Relaxed crystal structures

RbHgF3 (Pm-3m), relaxed in r2SCAN:
{"group": "Pm-3m", "cell": {"a": 4.54}, "sites": [["Rb", "1b", 0.5, 0.5, 0.5], ["Hg", "1a", 0, 0, 0], ["F", "3d", 0.5, 0, 0]]}

Rb2PtF6 (P-3m1), relaxed in r2SCAN:
{"group": "P-3m1", "cell": {"a": 5.949, "c": 4.773}, "sites": [["Pt", "1a", 0, 0, 0], ["Rb", "2d", "1/3", "2/3", 0.711], ["F", "6i", 0.1588, 0.8412, 0.2216]]}

RbLu2F7 (I-4m2), relaxed in r2SCAN:
{"group": "I-4m2", "cell": {"a": 7.641, "c": 12.202}, "sites": [["Rb", "2b", 0, 0, 0.5], ["Rb", "2c", 0, 0.5, 0.25], ["Lu", "8i", 0.2303, 0, 0.1274], ["F", "8i", 0.1584, 0, 0.8307], ["F", "8g", 0.2052, 0.2052, 0], ["F", "8h", 0.3205, 0.8205, 0.25], ["F", "4f", 0, 0.5, 0.9272]]}

RbLu2F7 (Cmmm), relaxed in r2SCAN:
{"group": "Cmmm", "cell": {"a": 5.866, "b": 6.198, "c": 8.215}, "sites": [["Rb", "2b", 0.5, 0, 0], ["Lu", "4k", 0, 0, 0.284], ["F", "2a", 0, 0, 0], ["F", "8m", 0.25, 0.25, 0.2243], ["F", "4h", 0.2097, 0, 0.5]]}

RbLu2F7 (Cccm), relaxed in r2SCAN:
{"group": "Cccm", "cell": {"a": 6.509, "b": 11.898, "c": 8.511}, "sites": [["Rb", "4a", 0, 0, 0.25], ["Lu", "8l", 0.9686, 0.3469, 0], ["F", "4e", 0.25, 0.25, 0], ["F", "8l", 0.8699, 0.1706, 0], ["F", "8l", 0.3107, 0.0153, 0], ["F", "8h", 0, 0.3529, 0.25]]}
